Relaxed structures from a DFT study of one H2 molecule in amorphous Nb2O5

They can include metastable forms, forms that only their symmetry keeps from distorting, and reference structures, such as a clean host or a free molecule. Many lattices were held, and may come from another functional. Learned potentials proposed many of the starting structures, and made any amorphous part.

A cell of the film with one added H2 (2 H, 30 Nb and 75 O atoms), relaxed in r2SCAN+rVV10:
107
Lattice="11.3899 -0.5111 0.0413 -0.4884 11.5831 0.5263 0.0426 0.534 10.9137" pbc="T T T"
O 10.069 0.414 0.29
O 3.222 2.193 0.82
O 7.429 7.275 0.842
Nb 0.556 8.461 0.802
O 2.589 4.669 0.881
O 10.056 7.051 0.854
O 7.338 0.063 0.98
O 0.863 6.562 0.96
O -0.035 3.903 1.136
O 8.518 4.81 1.222
Nb 6.656 5.413 1.242
Nb 3.05 6.427 1.195
Nb 10.412 5.065 1.254
O 4.876 6.376 1.279
O 2.517 8.48 1.43
O 4.949 9.709 1.381
Nb 1.657 3.025 1.511
O 5.879 3.762 1.659
Nb 8.907 -0.142 1.824
O 8.929 9.607 1.82
O 5.497 1.185 2.275
O 0.766 1.538 2.584
O 0.13 9.05 2.565
Nb 5.295 10.959 2.806
O 9.034 1.271 3.041
O 10.591 5.358 3.092
O 2.746 6.361 3.115
O 3.287 10.702 3.121
O 2.1 3.656 3.22
O 6.745 5.863 3.166
Nb 5.513 2.818 3.341
O 8.79 7.634 3.365
O 7.092 10.379 3.59
O 4.603 4.378 3.952
Nb 10.235 8.6 3.962
O 9.906 10.488 4.107
Nb 0.384 0.763 4.224
O 7.127 2.836 4.177
O 4.147 1.89 4.388
Nb 2.855 5.015 4.377
Nb 7.453 6.83 4.548
O 5.859 8.214 4.623
O 9.974 3.475 4.77
O 5.006 10.734 4.78
Nb 8.829 2.01 4.939
Nb 2.922 10.432 4.936
O 1.011 10.741 4.879
Nb 10.673 5.259 5.069
O 1.097 5.394 5.138
O 10.864 7.306 5.144
O 7.672 0.342 5.211
O 8.71 5.734 5.298
O 10.355 0.891 5.352
O 1.623 1.603 5.409
O 3.2 8.696 5.484
O 8.245 8.639 5.624
Nb 6.792 10.188 5.577
O 3.785 6.19 5.729
Nb 4.815 7.755 6.149
Nb 3.387 1.715 6.153
O 3.07 3.846 6.289
O 6.51 6.608 6.321
O 5.334 2.253 6.63
O 3.135 11.437 6.567
O 8.137 2.49 6.696
O 5.487 9.486 6.946
O 10.637 4.925 7.066
O 10.407 9.215 7.256
H 0.512 3.355 7.446
H 0.997 2.789 7.495
O 7.801 10.206 7.476
Nb 3.576 5.115 7.619
Nb 8.675 8.385 7.576
O 5.461 4.578 7.725
Nb 6.592 2.559 7.85
O 1.52 9.57 7.844
O 2.089 6.423 7.855
O 8.625 6.455 8.004
O 4.696 6.923 7.991
O 3.071 1.697 8.1
O 6.784 0.615 8.236
O 0.075 0.462 8.436
Nb 6.623 6.093 8.392
O 7.676 4.234 8.577
Nb 9.605 4.619 8.553
O 6.974 8.135 8.614
Nb 1.952 8.014 8.804
Nb -0.117 10.152 8.893
Nb 6.371 10.324 8.857
O 10.047 2.748 8.956
O 3.206 4.155 9.148
O 9.393 8.859 9.342
O 5.417 2.54 9.527
O 4.593 9.913 9.497
O 0.271 8.124 9.551
Nb 11.077 1.387 9.708
Nb 3.631 2.319 9.849
O 10.307 5.318 10.043
O 6.386 5.892 10.193
O 3.145 7.753 10.236
O 1.67 10.007 10.278
O 7.429 10.201 10.334
O 1.24 2.523 10.357
O 3.762 0.428 10.477
O 10.784 9.819 10.951
Nb 3.556 10.206 11.044
Nb 8.753 8.996 11.284

A cell of the film with one added H2 (2 H, 30 Nb and 75 O atoms), relaxed in r2SCAN+rVV10:
107
Lattice="11.3899 -0.5111 0.0413 -0.4884 11.5831 0.5263 0.0426 0.534 10.9137" pbc="T T T"
O 10.067 0.489 0.297
O 3.258 2.22 0.844
O 10.047 7.062 0.838
O 7.424 7.269 0.827
Nb 0.539 8.469 0.791
O 2.581 4.673 0.886
O 7.342 0.079 0.975
O 0.853 6.571 0.959
O -0.021 3.908 1.118
O 8.516 4.807 1.223
Nb 10.413 5.066 1.239
Nb 6.653 5.396 1.234
Nb 3.048 6.426 1.197
O 4.875 6.37 1.255
O 2.511 8.479 1.432
O 4.954 9.719 1.379
Nb 1.665 3.027 1.522
O 5.874 3.762 1.69
Nb 8.913 -0.117 1.816
O 8.912 9.634 1.783
O 5.504 1.19 2.292
O 0.116 9.077 2.546
O 0.764 1.55 2.596
Nb 5.296 10.966 2.81
O 9.022 1.29 3.05
O 10.58 5.352 3.076
O 2.755 6.366 3.121
O 3.288 10.706 3.124
O 2.106 3.659 3.224
O 6.73 5.878 3.152
O 8.768 7.654 3.336
Nb 5.493 2.814 3.379
O 7.089 10.39 3.587
Nb 10.21 8.617 3.936
O 4.603 4.385 3.982
O 9.897 10.51 4.08
Nb 0.376 0.77 4.233
O 7.108 2.839 4.219
O 4.113 1.889 4.395
Nb 2.848 5.026 4.387
Nb 7.438 6.842 4.532
O 5.847 8.226 4.624
O 9.955 3.485 4.812
O 4.999 10.745 4.789
Nb 8.819 2.009 4.948
Nb 2.924 10.444 4.942
O 1.01 10.764 4.883
Nb 10.662 5.279 5.054
O 1.085 5.394 5.116
O 10.855 7.326 5.106
O 7.661 0.338 5.203
O 8.698 5.745 5.268
O 10.334 0.877 5.361
O 1.585 1.627 5.443
O 3.198 8.705 5.48
O 8.244 8.646 5.609
Nb 6.781 10.189 5.574
O 3.767 6.193 5.743
Nb 3.344 1.727 6.181
Nb 4.809 7.749 6.152
O 3.045 3.857 6.316
O 6.498 6.599 6.304
O 5.318 2.273 6.605
O 3.115 11.451 6.577
O 8.139 2.42 6.737
O 5.461 9.479 6.95
O 10.658 5.045 7.044
O 10.405 9.232 7.238
O 7.768 10.196 7.47
Nb 3.585 5.112 7.642
Nb 8.673 8.394 7.566
O 5.485 4.56 7.733
Nb 6.561 2.557 7.839
O 1.528 9.548 7.834
O 2.084 6.401 7.865
O 8.633 6.466 7.983
O 4.704 6.906 7.993
O 3.08 1.721 8.118
O 6.666 0.569 8.199
O 0.25 0.467 8.411
H 9.257 0.682 8.376
Nb 6.652 6.08 8.382
Nb 9.662 4.607 8.52
O 7.742 4.207 8.554
O 6.965 8.113 8.601
O 10.379 2.808 8.841
Nb 1.943 7.994 8.808
Nb 6.301 10.293 8.838
Nb -0.1 10.15 8.87
H 9.015 0.472 9.057
O 3.228 4.161 9.177
O 9.383 8.89 9.325
O 5.438 2.529 9.54
O 0.258 8.123 9.542
O 4.538 9.866 9.503
Nb 11.138 1.345 9.709
Nb 3.646 2.321 9.881
O 10.281 5.326 10.035
O 6.409 5.858 10.18
O 3.125 7.714 10.238
O 1.671 9.991 10.274
O 7.373 10.177 10.315
O 1.297 2.453 10.388
O 3.753 0.433 10.491
O 10.778 9.84 10.93
Nb 3.543 10.208 11.064
Nb 8.731 9.001 11.263

A cell of the film with one added H2 (2 H, 30 Nb and 75 O atoms), relaxed in r2SCAN+rVV10:
107
Lattice="11.3899 -0.5111 0.0413 -0.4884 11.5831 0.5263 0.0426 0.534 10.9137" pbc="T T T"
O 10.009 0.492 0.246
O 3.287 2.212 0.765
O 2.582 4.674 0.791
O 10.037 7.053 0.847
O 7.409 7.28 0.822
Nb 0.526 8.451 0.765
O 0.833 6.554 0.949
O 7.291 0.124 0.979
Nb 3.046 6.412 1.147
O -0.017 3.896 1.159
O 8.507 4.798 1.182
Nb 6.664 5.412 1.219
Nb 10.412 5.051 1.265
O 4.867 6.377 1.262
O 2.494 8.467 1.394
O 4.918 9.743 1.357
Nb 1.698 2.994 1.457
O 5.856 3.788 1.672
O 8.863 9.669 1.742
Nb 8.869 -0.094 1.804
O 5.433 1.208 2.269
O 0.888 1.432 2.434
O 0.132 9.092 2.525
Nb 5.25 10.99 2.791
O 9.053 1.316 3.028
O 2.251 3.612 3.128
O 10.53 5.324 3.094
O 6.806 5.9 3.135
O 2.717 6.346 3.076
O 3.232 10.717 3.095
Nb 5.472 2.839 3.35
O 8.853 7.735 3.374
O 7.053 10.422 3.575
H 11.234 2.58 3.751
O 4.641 4.43 3.999
Nb 10.313 8.665 3.972
O 9.88 10.549 4.033
Nb 0.349 0.828 4.133
O 7.081 2.819 4.179
H 0.421 3.137 4.182
Nb 2.861 5.023 4.345
O 4.11 1.923 4.393
Nb 7.453 6.915 4.511
O 5.828 8.238 4.594
O 4.945 10.74 4.757
O 0.919 10.754 4.835
O 9.74 3.591 4.911
Nb 2.855 10.432 4.902
Nb 8.768 2.003 4.978
O 1.041 5.251 5.029
Nb 10.651 5.307 5.097
O 10.936 7.314 5.114
O 7.587 0.362 5.2
O 10.306 0.902 5.317
O 8.725 5.895 5.324
O 1.574 1.588 5.382
O 3.166 8.702 5.438
O 8.197 8.697 5.612
Nb 6.731 10.206 5.561
O 3.717 6.207 5.712
Nb 3.327 1.716 6.148
Nb 4.789 7.757 6.128
O 3.027 3.847 6.279
O 6.479 6.621 6.275
O 3.073 11.436 6.526
O 5.283 2.239 6.629
O 8.102 2.402 6.754
O 5.43 9.48 6.925
O 10.684 5.062 7.071
O 10.367 9.206 7.217
Nb 8.626 8.386 7.549
O 7.744 10.219 7.463
Nb 3.557 5.111 7.6
O 5.461 4.565 7.701
Nb 6.538 2.565 7.847
O 2.06 6.405 7.838
O 1.478 9.542 7.802
O 8.609 6.459 8
O 4.678 6.907 7.958
O 3.009 1.694 8.073
O 6.701 0.599 8.242
O 0.082 0.455 8.4
Nb 6.619 6.08 8.367
O 7.705 4.22 8.549
Nb 9.633 4.613 8.519
O 6.937 8.123 8.583
O 10.246 2.757 8.798
Nb 1.908 7.997 8.781
Nb 6.325 10.327 8.846
Nb -0.151 10.14 8.85
O 3.196 4.144 9.116
O 9.353 8.877 9.309
O 5.409 2.53 9.527
O 0.224 8.108 9.522
O 4.547 9.879 9.481
Nb 11.096 1.363 9.689
Nb 3.615 2.301 9.821
O 10.287 5.275 10.035
O 6.377 5.879 10.164
O 3.115 7.728 10.2
O 1.64 9.975 10.234
O 1.268 2.484 10.341
O 7.386 10.195 10.316
O 3.708 0.416 10.432
O 10.758 9.819 10.917
Nb 3.526 10.196 11.024
Nb 8.73 9.006 11.26

A cell of the film with one added H2 (2 H, 30 Nb and 75 O atoms), relaxed in r2SCAN+rVV10:
107
Lattice="11.7496 0.6329 -0.6674 0.645 11.8443 -0.1247 -0.666 -0.1258 11.2873" pbc="T T T"
O 1.828 1.02 0.183
Nb 10.318 3.906 0.152
O 3.131 9.556 0.249
Nb 5.346 5.574 0.365
Nb 11.418 10.816 0.435
Nb 6.351 11.988 0.429
O 4.508 1.588 0.548
O 11.751 6.787 0.604
O 11.192 2.213 0.653
O 8.973 5.107 0.785
O 8.015 10.634 0.894
O 3.91 4.32 1.003
O 4.369 6.922 1.238
Nb 8.552 8.781 1.169
O 10.531 9.321 1.221
O 6.577 4.905 1.509
Nb 3.024 8.241 1.458
O 7.239 7.579 1.639
O 5.408 10.922 1.626
Nb 3.641 2.699 1.825
O 1.224 10.906 1.927
O 10.328 11.968 1.94
Nb 1.026 0.918 2.016
O 11.044 4.28 1.988
O 6.763 1.028 2.12
O 1.804 2.967 2.117
O 9.596 7.291 2.318
Nb 8.137 5.894 2.352
Nb 11.637 7.622 2.39
O 1.399 8.02 2.439
Nb 8.671 11.694 2.583
O 2.984 0.697 2.694
O 3.892 9.153 2.898
O 8.37 9.795 3.231
Nb 4.407 10.901 3.311
O 4.657 2.9 3.361
O 8.928 4.89 3.713
O 0.597 1.535 3.801
O 6.756 6.274 3.781
Nb 0.574 3.439 3.949
O 0.588 5.557 3.883
O 11.475 8.71 4.046
O 5.963 10.761 4.265
O 8.585 12.042 4.494
O 2.432 3.783 4.718
O 2.942 10.874 4.688
O 11.229 4.036 4.816
Nb 7.668 9.981 5.075
Nb 4.132 3.239 5.207
Nb 9.459 4.243 5.496
O 5.232 4.769 5.474
Nb 6.24 6.371 5.535
O 7.102 8.351 5.483
O 3.593 1.378 5.61
O 8.72 2.583 5.607
O 5.967 2.261 5.787
O 4.654 7.404 5.753
Nb 11.208 9.228 5.822
O 9.512 9.909 5.875
O 8.128 5.748 6.125
Nb 7.347 1.238 6.174
O 10.569 7.38 6.247
O 0.553 10.193 6.325
Nb 2.417 10.561 6.408
O 7.153 11.24 6.505
O 2.892 8.798 6.768
H 1.339 4.414 6.999
O 3.701 3.269 7.226
O 10.131 4.736 7.178
O 4.264 11.035 7.228
O 1.543 0.49 7.45
Nb 3.401 1.247 7.487
H 0.853 4.195 7.532
Nb 9.472 6.579 7.508
Nb 4.156 7.567 7.639
O 5.92 6.482 7.682
O 7.929 1.439 7.935
O 3.271 5.865 7.893
O 8.251 7.965 7.892
O 5.031 0.947 8.321
O 0.397 8.394 8.265
O 5.591 8.87 8.325
Nb 6.009 10.768 8.372
O 11.107 1.9 8.645
Nb 2.976 4.223 8.831
O 10.721 6.993 8.978
O 7.699 11.024 9.023
O 2.393 2.188 9.051
O 8.236 5.738 9.112
Nb 7.055 7.082 9.196
O 3.091 8.111 9.222
O 1.683 10.658 9.23
Nb 0.974 0.777 9.576
Nb 1.454 8.855 9.744
Nb 7.869 0.993 9.797
O 1.51 4.714 9.883
O 4.349 4.309 10.004
O 5.221 10.963 10.113
O 11.595 9.876 10.335
O 8.536 2.707 10.354
O 10.921 4.521 10.352
O 5.622 6.547 10.423
O 9.823 11.81 10.527
O 7.833 8.216 10.671
O 6.383 1.129 10.811
Nb 0.091 5.664 10.883
O 1.343 7.134 11.117

A cell of the film with one added H2 (2 H, 30 Nb and 75 O atoms), relaxed in r2SCAN+rVV10:
107
Lattice="11.7496 0.6329 -0.6674 0.645 11.8443 -0.1247 -0.666 -0.1258 11.2873" pbc="T T T"
O 1.831 1.011 0.189
Nb 10.33 3.906 0.163
O 3.135 9.551 0.232
Nb 5.344 5.588 0.376
Nb 11.426 10.805 0.44
Nb 6.362 12.001 0.448
O 4.514 1.6 0.554
O 11.755 6.782 0.582
O 11.192 2.212 0.666
O 8.971 5.097 0.794
O 8.018 10.642 0.896
O 3.882 4.341 0.981
Nb 8.545 8.785 1.176
O 10.523 9.308 1.212
O 4.37 6.932 1.256
O 6.57 4.904 1.513
Nb 3.02 8.252 1.454
O 7.241 7.569 1.643
O 5.409 10.941 1.636
Nb 3.632 2.718 1.811
O 1.235 10.91 1.924
Nb 1.027 0.922 2.029
O 11.039 4.277 2.005
O 10.355 11.932 1.993
O 6.792 1.041 2.11
O 1.796 2.967 2.107
O 9.597 7.285 2.318
Nb 8.141 5.885 2.359
Nb 11.636 7.61 2.354
O 1.379 8.045 2.408
Nb 8.682 11.69 2.595
O 2.987 0.713 2.702
O 3.88 9.171 2.891
O 8.349 9.793 3.224
O 4.666 2.925 3.336
Nb 4.397 10.916 3.322
O 8.936 4.888 3.726
O 0.602 1.545 3.813
O 0.614 5.558 3.849
O 6.753 6.261 3.783
Nb 0.576 3.45 3.966
O 11.495 8.685 4.037
O 5.953 10.771 4.274
O 8.587 12.034 4.503
O 2.445 3.784 4.682
O 2.933 10.88 4.694
O 11.262 4.078 4.855
Nb 7.657 9.979 5.078
Nb 4.136 3.236 5.183
Nb 9.472 4.243 5.511
O 5.233 4.759 5.488
Nb 6.237 6.366 5.536
O 7.081 8.35 5.481
O 3.604 1.378 5.597
O 8.745 2.574 5.613
O 4.644 7.39 5.748
O 5.972 2.259 5.756
Nb 11.213 9.196 5.8
O 9.507 9.858 5.826
O 8.124 5.746 6.128
Nb 7.349 1.249 6.18
O 10.569 7.356 6.25
O 0.545 10.176 6.322
Nb 2.403 10.558 6.413
O 7.168 11.241 6.512
O 2.896 8.799 6.766
O 3.644 3.273 7.201
O 10.101 4.726 7.207
O 4.257 11.035 7.233
O 1.534 0.492 7.442
Nb 3.39 1.244 7.475
Nb 9.458 6.576 7.513
Nb 4.153 7.563 7.634
O 5.915 6.488 7.685
O 3.267 5.856 7.874
O 8.244 7.971 7.891
H 10.688 11.589 7.887
O 7.853 1.512 7.954
H 10.215 11.033 8.05
O 0.421 8.357 8.246
O 5.017 0.953 8.31
O 5.588 8.88 8.323
Nb 6.002 10.777 8.38
O 11.12 1.892 8.65
Nb 2.998 4.22 8.822
O 10.699 7.009 8.99
O 7.702 11.039 9.023
O 2.408 2.175 9.059
O 8.224 5.751 9.125
Nb 7.045 7.098 9.201
O 3.096 8.103 9.22
O 1.684 10.65 9.21
Nb 0.988 0.771 9.584
O 1.455 4.713 9.747
Nb 1.451 8.844 9.728
Nb 7.861 1 9.803
O 4.354 4.322 10.008
O 5.234 10.976 10.123
O 11.595 9.881 10.321
O 8.557 2.705 10.363
O 10.939 4.515 10.36
O 5.614 6.558 10.429
O 9.786 11.808 10.596
O 7.815 8.232 10.674
O 6.373 1.161 10.795
Nb 0.096 5.656 10.849
O 1.353 7.114 11.103

A cell of the film with one added H2 (2 H, 30 Nb and 75 O atoms), relaxed in r2SCAN+rVV10:
107
Lattice="11.7496 0.6329 -0.6674 0.645 11.8443 -0.1247 -0.666 -0.1258 11.2873" pbc="T T T"
O 1.828 1.001 0.181
Nb 10.3 3.911 0.168
O 3.14 9.537 0.24
Nb 5.356 5.574 0.383
Nb 11.429 10.811 0.428
Nb 6.335 11.97 0.426
O 4.505 1.584 0.538
O 11.76 6.789 0.595
O 11.196 2.215 0.653
O 8.989 5.16 0.775
O 8 10.621 0.892
O 3.912 4.317 0.993
Nb 8.557 8.782 1.158
O 10.532 9.316 1.2
O 4.38 6.912 1.266
O 6.599 4.894 1.509
Nb 3.027 8.233 1.458
O 7.244 7.579 1.646
O 5.374 10.899 1.6
Nb 3.648 2.695 1.821
H 8.396 2.705 1.816
O 1.226 10.91 1.927
O 10.318 11.936 1.927
Nb 1.026 0.925 2.014
O 11.056 4.291 1.993
O 6.711 0.983 2.141
O 1.811 2.961 2.099
H 9.047 2.715 2.19
O 9.604 7.307 2.323
Nb 8.148 5.911 2.361
Nb 11.642 7.622 2.374
O 1.391 8.039 2.422
Nb 8.662 11.681 2.587
O 2.993 0.703 2.697
O 3.882 9.149 2.9
O 8.376 9.794 3.232
O 4.683 2.903 3.347
Nb 4.405 10.9 3.304
O 8.969 4.939 3.731
O 0.602 1.55 3.802
O 6.754 6.263 3.781
O 0.611 5.567 3.868
Nb 0.587 3.453 3.958
O 11.482 8.708 4.042
O 5.969 10.762 4.245
O 8.598 12.049 4.492
O 2.456 3.785 4.672
O 2.94 10.876 4.683
O 11.272 4.071 4.846
Nb 7.667 9.984 5.08
Nb 4.142 3.233 5.188
Nb 9.486 4.265 5.508
O 5.24 4.76 5.483
Nb 6.241 6.366 5.535
O 7.097 8.354 5.481
O 3.613 1.378 5.602
O 8.736 2.604 5.599
O 4.654 7.396 5.744
O 5.978 2.269 5.8
Nb 11.209 9.223 5.812
O 9.512 9.907 5.868
O 8.128 5.754 6.133
Nb 7.367 1.254 6.17
O 10.561 7.382 6.25
O 0.551 10.193 6.322
Nb 2.414 10.561 6.403
O 7.154 11.249 6.496
O 2.893 8.798 6.762
O 3.637 3.276 7.202
O 10.127 4.748 7.198
O 4.266 11.037 7.216
O 1.543 0.489 7.444
Nb 3.398 1.247 7.481
Nb 9.463 6.591 7.517
Nb 4.145 7.556 7.629
O 5.904 6.474 7.685
O 7.932 1.44 7.936
O 3.249 5.854 7.865
O 8.236 7.972 7.894
O 5.022 0.954 8.323
O 0.402 8.388 8.257
O 5.584 8.87 8.313
Nb 6.005 10.766 8.361
O 11.111 1.887 8.644
Nb 2.981 4.221 8.825
O 10.695 7.019 9
O 7.694 11.03 9.017
O 2.402 2.179 9.058
O 8.221 5.741 9.109
Nb 7.039 7.083 9.194
O 3.094 8.095 9.217
O 1.695 10.648 9.22
Nb 0.979 0.769 9.574
Nb 1.456 8.848 9.736
Nb 7.872 0.988 9.801
O 1.443 4.706 9.761
O 4.343 4.327 10.005
O 5.215 10.958 10.098
O 8.531 2.709 10.353
O 10.907 4.52 10.368
O 5.618 6.551 10.435
O 9.836 11.806 10.516
O 7.826 8.214 10.665
O 6.398 1.113 10.837
Nb 0.084 5.657 10.864
O -0.14 9.232 10.997
O 1.359 7.101 11.11

A cell of the film with one added H2 (2 H, 30 Nb and 75 O atoms), relaxed in r2SCAN+rVV10:
107
Lattice="11.7496 0.6329 -0.6674 0.645 11.8443 -0.1247 -0.666 -0.1258 11.2873" pbc="T T T"
O 1.863 0.946 0.149
Nb 10.357 3.851 0.137
O 3.176 9.486 0.215
Nb 5.374 5.533 0.347
Nb 11.466 10.756 0.41
Nb 6.395 11.949 0.412
O 4.55 1.55 0.523
O 11.224 2.155 0.632
O 11.786 6.73 0.563
O 9.003 5.047 0.766
O 8.055 10.595 0.876
O 3.919 4.287 0.958
Nb 8.582 8.739 1.149
O 4.41 6.873 1.243
O 10.561 9.269 1.188
Nb 3.06 8.191 1.441
O 6.606 4.852 1.479
O 7.271 7.531 1.622
O 5.448 10.886 1.606
Nb 3.673 2.663 1.789
O 1.27 10.858 1.901
O 10.379 11.904 1.933
Nb 1.069 0.871 1.98
O 11.072 4.221 1.973
O 6.819 0.991 2.09
O 1.837 2.913 2.062
Nb 8.168 5.846 2.325
O 9.627 7.243 2.279
Nb 11.668 7.565 2.341
O 1.418 7.987 2.399
Nb 8.716 11.649 2.567
O 3.025 0.656 2.67
O 3.928 9.113 2.869
O 8.405 9.751 3.208
O 4.698 2.865 3.322
Nb 4.441 10.862 3.291
O 8.982 4.873 3.693
O 6.775 6.202 3.75
O 0.652 1.5 3.769
O 0.638 5.506 3.828
Nb 0.601 3.398 3.944
O 11.495 8.628 4.018
O 5.998 10.72 4.242
O 8.621 12 4.48
H 11 1.242 4.637
O 2.469 3.734 4.658
O 2.972 10.81 4.664
O 11.282 4.017 4.823
Nb 7.7 9.924 5.055
Nb 4.156 3.179 5.165
H 10.74 1.115 5.323
O 7.123 8.296 5.446
Nb 9.487 4.217 5.482
O 5.268 4.695 5.463
Nb 6.267 6.306 5.505
O 3.604 1.321 5.573
O 8.671 2.597 5.582
O 4.683 7.329 5.724
O 5.961 2.183 5.775
Nb 11.233 9.127 5.795
O 9.546 9.837 5.845
O 8.157 5.711 6.101
Nb 7.362 1.188 6.153
O 10.599 7.293 6.237
O 0.61 10.065 6.317
Nb 2.457 10.487 6.387
O 7.187 11.178 6.485
O 2.951 8.731 6.75
O 3.671 3.212 7.18
O 10.126 4.673 7.184
O 4.3 10.972 7.204
O 1.572 0.416 7.421
Nb 3.425 1.183 7.453
Nb 9.489 6.518 7.51
Nb 4.188 7.487 7.618
O 5.947 6.421 7.66
O 3.289 5.788 7.842
O 7.969 1.381 7.907
O 8.272 7.917 7.865
O 0.436 8.3 8.248
O 5.058 0.894 8.284
O 5.628 8.811 8.31
Nb 6.042 10.711 8.355
O 11.135 1.804 8.613
Nb 3.019 4.155 8.801
O 2.429 2.113 9.029
O 10.729 6.959 8.979
O 7.734 10.972 8.999
O 8.252 5.703 9.103
Nb 7.071 7.053 9.175
O 3.132 8.025 9.203
O 1.728 10.578 9.192
Nb 1.007 0.697 9.542
O 1.481 4.654 9.727
Nb 1.492 8.776 9.713
Nb 7.913 0.937 9.77
O 4.381 4.265 9.981
O 5.263 10.918 10.095
O 8.583 2.649 10.329
O 10.965 4.459 10.335
O 5.639 6.511 10.4
O 9.86 11.747 10.513
O 7.848 8.181 10.65
O 6.423 1.085 10.774
Nb 0.126 5.601 10.838
O -0.105 9.178 10.98
O 1.394 7.047 11.091

A cell of the film with one added H2 (2 H, 30 Nb and 75 O atoms), relaxed in r2SCAN+rVV10:
107
Lattice="11.1454 -0.0552 -0.0802 -0.0556 11.7971 -0.0985 -0.0822 -0.0988 11.8725" pbc="T T T"
Nb 3.677 3.131 -0.034
O 1.975 6.666 0.047
O 8.321 10.378 0.068
O 4.618 4.915 0.307
Nb 9.343 8.758 0.689
O 0.258 0.185 0.829
O 2.177 2.289 0.841
Nb 3.641 6.835 0.793
O 5.509 10.51 0.76
O 2.808 11.343 1.146
O 7.554 4.73 1.228
O 9.5 6.916 1.307
O 3.561 8.598 1.352
O 4.88 2.854 1.575
O 0.304 5.182 1.677
Nb 5.883 4.776 1.786
O 7.704 8.605 1.905
O 5.469 6.651 2.048
O 10.261 9.822 2.042
Nb 3.975 10.334 2.119
O 2.936 5.574 2.268
O 9.352 0.818 2.599
O 9.527 3.64 2.649
Nb 9.373 5.575 2.601
Nb 10.722 11.568 2.557
O 7.051 2.075 2.927
O 4.865 0.19 3.017
O 1.354 7.752 3.026
O 1.116 1.086 3.182
Nb 6.655 7.956 3.218
Nb 5.183 1.936 3.356
Nb 1.495 5.826 3.44
O 5.227 9.148 3.353
O 7.758 6.13 3.537
O 5.64 4.207 3.637
O 2.699 10.052 3.574
Nb 8.695 2.439 3.799
O 10.603 6.036 3.845
O 3.433 2.431 4.07
O 1.217 4.058 4.24
Nb 1.634 2.267 4.477
O 10.667 11.291 4.528
Nb 2.191 8.502 4.556
O 7.311 8.712 4.849
O 7.912 3.696 4.906
O 2.44 6.564 4.899
O 10.433 2.127 4.999
O 5.674 6.848 4.954
O 8.226 0.789 5.095
O 5.729 1.653 5.245
Nb 6.475 5.13 5.182
O 3.796 8.759 5.719
O 0.744 8.896 5.654
Nb 5.656 8.736 5.912
Nb 9.984 0.57 6.001
H 9.542 8.076 6.071
O 1.704 1.407 6.166
O 5.96 10.698 6.223
O 5.22 4.374 6.309
Nb 6.662 0.616 6.445
O 7.657 5.596 6.669
H 9.587 7.605 6.658
O 9.866 10.512 6.913
O 8.403 0.654 7.436
Nb 0.211 9.371 7.421
O 5.966 8.101 7.571
O 10.875 1.067 7.724
O 3.164 3.017 7.771
O 1.634 10.483 7.775
O 5.841 1.337 8.012
Nb 1.828 1.743 8.08
Nb 4.742 4.131 8.192
Nb 8.067 5.322 8.461
O 0.522 7.888 8.459
O 3.308 0.555 8.649
O 0.774 3.28 8.611
O 6.539 3.974 8.552
O 4.333 5.816 8.636
O 9.277 6.71 8.602
Nb 9.169 11.289 8.774
O 9.198 3.781 8.903
O 3.716 8.664 8.967
O 10.296 9.737 9.184
Nb 3.074 10.365 9.163
O 7.581 10.689 9.249
Nb 5.357 7.496 9.471
Nb 10.472 2.561 9.564
O 6.838 6.32 9.552
Nb 5.098 1.101 9.773
O 4.835 10.946 9.801
O 9.537 0.923 10.046
O 4.607 3.021 10.036
Nb 10.36 7.773 9.964
O 1.151 1.26 10.066
O 6.2 8.864 10.407
O 10.824 5.973 10.536
O 2.066 10.561 10.636
O 8.695 7.995 10.802
O 6.504 0.753 10.925
O 2.266 4.127 11.067
O 4.452 7.051 11.054
O 10.792 3.317 11.209
Nb 6.558 10.566 11.198
O 3.726 1.142 11.256
O 10.969 8.514 11.606
Nb 1.706 0.517 11.805
Nb 0.692 5.006 11.765
